Relaxed structures from a DFT study of MoF2 adsorbed on Si-terminated Mo3Si(110)

They can include metastable forms and reference structures, such as a clean host or a free molecule. Learned potentials proposed many of the starting structures, and made any amorphous part.

A slab (F2Mo49Si24), relaxed in rev-vdW-DF2 with the first 32 atoms held:
75
Lattice="11.9807 0 0 -3.9936 11.2955 0 0 0 22.5" pbc="T T F"
Si 5.99 0 6
Si 9.984 1.412 6
Si 1.997 2.824 6
Si 5.99 4.236 6
Si -1.997 5.648 6
Si 1.997 7.06 6
Si 5.99 8.472 6
Si -1.997 9.884 6
Mo 0.499 0.706 6.865
Mo 3.494 0.706 6.865
Mo -0.499 3.53 6.865
Mo 8.486 3.53 6.865
Mo 4.493 6.354 6.865
Mo 7.488 6.354 6.865
Mo 0.499 9.178 6.865
Mo 3.494 9.178 6.865
Mo 7.987 0.706 7.729
Mo 5.99 2.118 7.729
Mo 3.994 3.53 7.729
Mo 1.997 4.942 7.729
Mo 0 6.354 7.729
Mo -1.997 7.766 7.729
Mo 7.987 9.178 7.729
Mo 5.99 10.589 7.729
Mo 1.498 2.118 8.594
Mo 10.483 2.118 8.594
Mo 6.489 4.942 8.594
Mo 9.485 4.942 8.594
Mo 2.496 7.766 8.594
Mo 5.491 7.766 8.594
Mo -1.498 10.589 8.594
Mo 1.498 10.589 8.594
Si 0.005 0.019 9.439
Si 3.983 1.402 9.44
Si -0.001 4.227 9.427
Si 4.01 5.659 9.439
Si 7.98 7.055 9.427
Si 0.003 8.476 9.445
Si 3.988 9.87 9.44
Si 8 2.842 9.454
Mo 9.402 0.651 10.331
Mo 6.53 0.763 10.281
Mo 5.467 3.434 10.331
Mo 2.563 3.618 10.313
Mo 1.446 6.265 10.319
Mo -2.563 9.1 10.319
Mo 6.551 9.27 10.313
Mo -1.444 6.429 10.351
Mo 10.021 3.542 11.125
Mo 7.986 4.981 11.125
Mo 2.002 0.701 11.163
Mo 0.018 2.129 11.158
Mo 5.994 6.374 11.158
Mo 3.987 7.768 11.163
Mo 1.988 9.162 11.166
Mo -0.012 10.577 11.166
Mo 4.462 2.043 12.086
Mo 0.47 4.873 12.096
Mo 3.566 5.002 12.11
Mo 8.431 7.716 12.096
Mo -0.456 7.827 12.111
Mo 4.433 10.536 12.086
Mo 7.521 10.677 12.11
Mo 7.594 2.267 12.172
Si 6.044 0.076 12.678
Si 9.949 1.385 12.706
Si 2.063 2.889 12.687
Si 5.976 4.194 12.706
Si -1.979 5.673 12.749
Si 1.956 6.982 12.697
Si 6.03 8.555 12.687
Si -2.057 9.819 12.697
Mo 8.687 3.814 13.797
F 9.903 3.091 15.068
F 7.601 4.719 15.068

A slab (F2Mo49Si24), relaxed in rev-vdW-DF2 with the first 32 atoms held:
75
Lattice="11.9807 0 0 -3.9936 11.2955 0 0 0 22.5" pbc="T T F"
Si 5.99 0 6
Si 9.984 1.412 6
Si 1.997 2.824 6
Si 5.99 4.236 6
Si -1.997 5.648 6
Si 1.997 7.06 6
Si 5.99 8.472 6
Si -1.997 9.884 6
Mo 0.499 0.706 6.865
Mo 3.494 0.706 6.865
Mo -0.499 3.53 6.865
Mo 8.486 3.53 6.865
Mo 4.493 6.354 6.865
Mo 7.488 6.354 6.865
Mo 0.499 9.178 6.865
Mo 3.494 9.178 6.865
Mo 7.987 0.706 7.729
Mo 5.99 2.118 7.729
Mo 3.994 3.53 7.729
Mo 1.997 4.942 7.729
Mo 0 6.354 7.729
Mo -1.997 7.766 7.729
Mo 7.987 9.178 7.729
Mo 5.99 10.589 7.729
Mo 1.498 2.118 8.594
Mo 10.483 2.118 8.594
Mo 6.489 4.942 8.594
Mo 9.485 4.942 8.594
Mo 2.496 7.766 8.594
Mo 5.491 7.766 8.594
Mo -1.498 10.589 8.594
Mo 1.498 10.589 8.594
Si 0.006 0.004 9.428
Si 3.969 1.404 9.441
Si 7.989 2.831 9.428
Si 4.01 5.641 9.439
Si 7.988 7.034 9.441
Si -0.011 8.485 9.439
Si 3.994 9.885 9.439
Si -0.023 4.203 9.459
Mo 1.48 6.33 10.239
Mo 9.431 0.631 10.348
Mo 6.527 0.793 10.311
Mo 5.42 3.438 10.313
Mo -2.559 9.08 10.313
Mo 6.559 9.242 10.311
Mo 2.507 3.611 10.37
Mo -1.424 6.392 10.369
Mo 1.981 0.681 11.161
Mo -0.036 2.047 11.176
Mo 9.93 3.471 11.177
Mo 7.969 4.918 11.162
Mo 5.993 6.353 11.16
Mo 4.012 7.78 11.152
Mo 2.004 9.2 11.152
Mo -0.002 10.591 11.16
Mo 0.458 4.883 12.041
Mo 4.402 2.063 12.114
Mo 7.511 2.169 12.085
Mo 3.531 5.03 12.08
Mo 8.465 7.662 12.115
Mo -0.428 7.829 12.081
Mo 4.447 10.525 12.079
Mo 7.529 10.628 12.085
Si 6.027 0.077 12.69
Si 5.922 4.162 12.684
Si 1.972 7.024 12.665
Si 6.051 8.532 12.69
Si -2.044 9.795 12.684
Si 9.943 1.355 12.849
Si 1.949 2.862 12.783
Si -1.944 5.617 12.78
Mo -0.514 3.502 13.659
F 10.042 1.49 14.524
F -0.318 3.773 15.522

A slab (F2Mo49Si24), relaxed in rev-vdW-DF2 with the first 32 atoms held:
75
Lattice="11.9807 0 0 -3.9936 11.2955 0 0 0 22.5" pbc="T T F"
Si 5.99 0 6
Si 9.984 1.412 6
Si 1.997 2.824 6
Si 5.99 4.236 6
Si -1.997 5.648 6
Si 1.997 7.06 6
Si 5.99 8.472 6
Si -1.997 9.884 6
Mo 0.499 0.706 6.865
Mo 3.494 0.706 6.865
Mo -0.499 3.53 6.865
Mo 8.486 3.53 6.865
Mo 4.493 6.354 6.865
Mo 7.488 6.354 6.865
Mo 0.499 9.178 6.865
Mo 3.494 9.178 6.865
Mo 7.987 0.706 7.729
Mo 5.99 2.118 7.729
Mo 3.994 3.53 7.729
Mo 1.997 4.942 7.729
Mo 0 6.354 7.729
Mo -1.997 7.766 7.729
Mo 7.987 9.178 7.729
Mo 5.99 10.589 7.729
Mo 1.498 2.118 8.594
Mo 10.483 2.118 8.594
Mo 6.489 4.942 8.594
Mo 9.485 4.942 8.594
Mo 2.496 7.766 8.594
Mo 5.491 7.766 8.594
Mo -1.498 10.589 8.594
Mo 1.498 10.589 8.594
Si 3.991 1.405 9.426
Si 8.008 2.836 9.444
Si -0.009 4.226 9.437
Si 3.995 5.654 9.44
Si 7.998 7.048 9.443
Si 0.001 8.492 9.441
Si 3.977 9.882 9.443
Si 0.026 0.027 9.454
Mo 6.508 9.21 10.245
Mo 9.464 0.622 10.342
Mo 6.564 0.798 10.311
Mo 5.441 3.447 10.312
Mo 2.55 3.609 10.333
Mo 1.432 6.28 10.318
Mo -1.436 6.445 10.312
Mo -2.564 9.133 10.375
Mo 0.029 10.614 11.149
Mo 2.061 0.752 11.176
Mo 0.028 2.156 11.182
Mo 10.001 3.533 11.178
Mo 7.988 4.93 11.16
Mo 5.985 6.336 11.153
Mo 3.975 7.752 11.159
Mo 1.997 9.176 11.16
Mo 4.466 2.067 12.092
Mo 7.56 2.171 12.117
Mo 0.459 4.899 12.098
Mo 3.53 4.995 12.1
Mo 8.417 7.708 12.084
Mo -0.48 7.871 12.116
Mo 4.485 10.551 12.097
Mo 7.521 10.654 12.057
Si 6.058 0.07 12.683
Si 5.95 4.167 12.688
Si -1.951 5.735 12.683
Si 1.933 7 12.694
Si 6.012 8.514 12.673
Si 9.944 1.406 12.835
Si 2.061 2.916 12.827
Si -2.019 9.918 12.824
Mo 0.584 0.704 13.544
F 10.654 1.671 14.425
F 1.795 2.516 14.496

A slab (F2Mo49Si24), relaxed in rev-vdW-DF2 with the first 32 atoms held:
75
Lattice="11.9807 0 0 -3.9936 11.2955 0 0 0 22.5" pbc="T T F"
Si 5.99 0 6
Si 9.984 1.412 6
Si 1.997 2.824 6
Si 5.99 4.236 6
Si -1.997 5.648 6
Si 1.997 7.06 6
Si 5.99 8.472 6
Si -1.997 9.884 6
Mo 0.499 0.706 6.865
Mo 3.494 0.706 6.865
Mo -0.499 3.53 6.865
Mo 8.486 3.53 6.865
Mo 4.493 6.354 6.865
Mo 7.488 6.354 6.865
Mo 0.499 9.178 6.865
Mo 3.494 9.178 6.865
Mo 7.987 0.706 7.729
Mo 5.99 2.118 7.729
Mo 3.994 3.53 7.729
Mo 1.997 4.942 7.729
Mo 0 6.354 7.729
Mo -1.997 7.766 7.729
Mo 7.987 9.178 7.729
Mo 5.99 10.589 7.729
Mo 1.498 2.118 8.594
Mo 10.483 2.118 8.594
Mo 6.489 4.942 8.594
Mo 9.485 4.942 8.594
Mo 2.496 7.766 8.594
Mo 5.491 7.766 8.594
Mo -1.498 10.589 8.594
Mo 1.498 10.589 8.594
Si 0.011 0.014 9.435
Si 3.995 1.416 9.443
Si 7.993 2.824 9.417
Si -0.015 4.229 9.436
Si 4.011 5.659 9.438
Si 0.006 8.477 9.441
Si 3.988 9.869 9.439
Si 7.982 7.055 9.455
Mo 9.423 0.613 10.315
Mo 6.555 0.788 10.317
Mo 2.55 3.619 10.312
Mo 1.434 6.272 10.307
Mo -2.551 9.108 10.304
Mo 6.576 9.241 10.321
Mo 5.45 3.466 10.362
Mo -1.486 6.447 10.355
Mo 9.981 3.489 11.128
Mo 7.99 4.917 11.111
Mo 2.003 0.717 11.157
Mo 0.009 2.114 11.156
Mo 6.001 6.365 11.189
Mo 3.984 7.754 11.153
Mo 2.001 9.185 11.159
Mo 0.008 10.601 11.156
Mo 4.429 2.039 12.097
Mo 7.539 2.181 12.105
Mo 0.454 4.88 12.099
Mo 3.529 5.006 12.091
Mo -0.453 7.859 12.075
Mo 4.44 10.545 12.113
Mo 7.54 10.657 12.094
Mo 8.39 7.653 12.215
Si 6.032 0.075 12.695
Si 9.941 1.351 12.69
Si 2.04 2.896 12.692
Si -1.927 5.622 12.733
Si 1.939 6.996 12.682
Si 5.969 8.581 12.671
Si -2.042 9.824 12.689
Si 5.936 4.187 12.779
Mo 7.788 5.577 13.724
F 8.09 7.455 14.422
F 8.325 4.683 15.313

A slab (F2Mo49Si24), relaxed in rev-vdW-DF2 with the first 32 atoms held:
75
Lattice="11.9807 0 0 -3.9936 11.2955 0 0 0 22.5" pbc="T T F"
Si 5.99 0 6
Si 9.984 1.412 6
Si 1.997 2.824 6
Si 5.99 4.236 6
Si -1.997 5.648 6
Si 1.997 7.06 6
Si 5.99 8.472 6
Si -1.997 9.884 6
Mo 0.499 0.706 6.865
Mo 3.494 0.706 6.865
Mo -0.499 3.53 6.865
Mo 8.486 3.53 6.865
Mo 4.493 6.354 6.865
Mo 7.488 6.354 6.865
Mo 0.499 9.178 6.865
Mo 3.494 9.178 6.865
Mo 7.987 0.706 7.729
Mo 5.99 2.118 7.729
Mo 3.994 3.53 7.729
Mo 1.997 4.942 7.729
Mo 0 6.354 7.729
Mo -1.997 7.766 7.729
Mo 7.987 9.178 7.729
Mo 5.99 10.589 7.729
Mo 1.498 2.118 8.594
Mo 10.483 2.118 8.594
Mo 6.489 4.942 8.594
Mo 9.485 4.942 8.594
Mo 2.496 7.766 8.594
Mo 5.491 7.766 8.594
Mo -1.498 10.589 8.594
Mo 1.498 10.589 8.594
Si 0.009 0.016 9.437
Si 3.992 1.412 9.446
Si 7.999 2.822 9.422
Si -0.015 4.222 9.439
Si 4.005 5.66 9.438
Si 7.973 7.05 9.433
Si 0.008 8.474 9.443
Si 3.985 9.867 9.439
Mo 9.429 0.611 10.319
Mo 6.557 0.783 10.319
Mo 2.549 3.618 10.314
Mo 1.436 6.269 10.31
Mo -2.544 9.113 10.29
Mo 6.564 9.248 10.32
Mo 5.448 3.461 10.357
Mo -1.469 6.433 10.356
Mo 9.976 3.511 11.149
Mo 7.985 4.926 11.086
Mo 2 0.713 11.164
Mo 0 2.113 11.163
Mo 5.982 6.356 11.165
Mo 3.989 7.758 11.166
Mo 1.996 9.179 11.162
Mo 0.006 10.595 11.163
Mo 4.438 2.046 12.099
Mo 7.547 2.177 12.098
Mo 0.437 4.889 12.101
Mo 3.526 5.003 12.095
Mo 8.421 7.677 12.101
Mo -0.457 7.842 12.086
Mo 4.453 10.515 12.108
Mo 7.536 10.637 12.11
Si 6.044 0.068 12.695
Si 9.944 1.342 12.694
Si 2.033 2.899 12.689
Si 1.939 6.992 12.688
Si 6.035 8.523 12.695
Si -2.047 9.812 12.688
Si 5.95 4.19 12.761
Si -1.993 5.683 12.759
Mo 7.694 5.579 13.831
F 8.416 4.375 15.098
F 6.913 6.798 15.052
